Relaxed crystal structures

CaB2C6 (Cccm), no spin, relaxed in r2SCAN:
{"group": "Cccm", "cell": {"a": 5.186, "b": 8.959, "c": 8.921}, "sites": [["Ca", "4e", 0.25, 0.25, 0], ["B", "8h", 0, 0.3346, 0.25], ["C", "8h", 0, 0.1611, 0.25], ["C", "16m", 0.2417, 0.0803, 0.2516]]}
